Relaxed crystal structures

NdRh3P (P4mm), relaxed in r2SCAN:
{"group": "P4mm", "cell": {"a": 4.096, "c": 5.068}, "sites": [["Nd", "1a", 0, 0, 0], ["Rh", "1b", 0.5, 0.5, 0.1212], ["Rh", "2c", 0.5, 0, 0.4827], ["P", "1b", 0.5, 0.5, 0.6881]]}

Mg4Rh3P (Im-3m), relaxed in r2SCAN:
{"group": "Im-3m", "cell": {"a": 6.214}, "sites": [["Mg", "8c", 0.25, 0.25, 0.25], ["Rh", "6b", 0, 0.5, 0.5], ["P", "2a", 0, 0, 0]]}

La3Rh2P (Cmmm), relaxed in r2SCAN:
{"group": "Cmmm", "cell": {"a": 4.197, "b": 17.943, "c": 4.062}, "sites": [["La", "2c", 0.5, 0, 0.5], ["La", "4i", 0, 0.1646, 0], ["Rh", "4j", 0, 0.3076, 0.5], ["P", "2a", 0, 0, 0]]}

RhSiP (F-43m), relaxed in PBEsol:
{"group": "F-43m", "cell": {"a": 5.639}, "sites": [["Rh", "4a", 0, 0, 0], ["Si", "4c", 0.25, 0.25, 0.25], ["P", "4d", 0.75, 0.75, 0.75]]}

Rh4Si3P (R3), relaxed in r2SCAN:
{"group": "R3", "cell": {"a": 6.645, "c": 8.118}, "sites": [["Rh", "3a", 0, 0, 0.146], ["Rh", "9b", 0.3839, 0.4446, 0.2687], ["P", "3a", 0, 0, 0.8263], ["Si", "9b", 0.2871, 0.887, 0.0401]]}

Rh2Al3P (P-4m2), relaxed in PBEsol:
{"group": "P-4m2", "cell": {"a": 4.073, "c": 5.705}, "sites": [["Rh", "2g", 0, 0.5, 0.2334], ["P", "1a", 0, 0, 0], ["Al", "1b", 0.5, 0.5, 0], ["Al", "1c", 0.5, 0.5, 0.5], ["Al", "1d", 0, 0, 0.5]]}

PaRhP (P63/mmc), relaxed in r2SCAN:
{"group": "P6_3/mmc", "cell": {"a": 4.08, "c": 7.613}, "sites": [["Pa", "2a", 0, 0, 0], ["Rh", "2c", "1/3", "2/3", 0.25], ["P", "2d", "1/3", "2/3", 0.75]]}

PaRhP (P-6m2), relaxed in r2SCAN:
{"group": "P-6m2", "cell": {"a": 4.124, "c": 3.69}, "sites": [["Pa", "1a", 0, 0, 0], ["Rh", "1d", "1/3", "2/3", 0.5], ["P", "1f", "2/3", "1/3", 0.5]]}

ThRhP (P63/mmc), relaxed in PBEsol:
{"group": "P6_3/mmc", "cell": {"a": 4.148, "c": 7.7}, "sites": [["Th", "2a", 0, 0, 0], ["Rh", "2c", "1/3", "2/3", 0.25], ["P", "2d", "1/3", "2/3", 0.75]]}

Rh2P (Fm-3m), relaxed in PBEsol:
{"group": "Fm-3m", "cell": {"a": 5.483}, "sites": [["P", "4a", 0, 0, 0], ["Rh", "8c", 0.25, 0.25, 0.25]]}
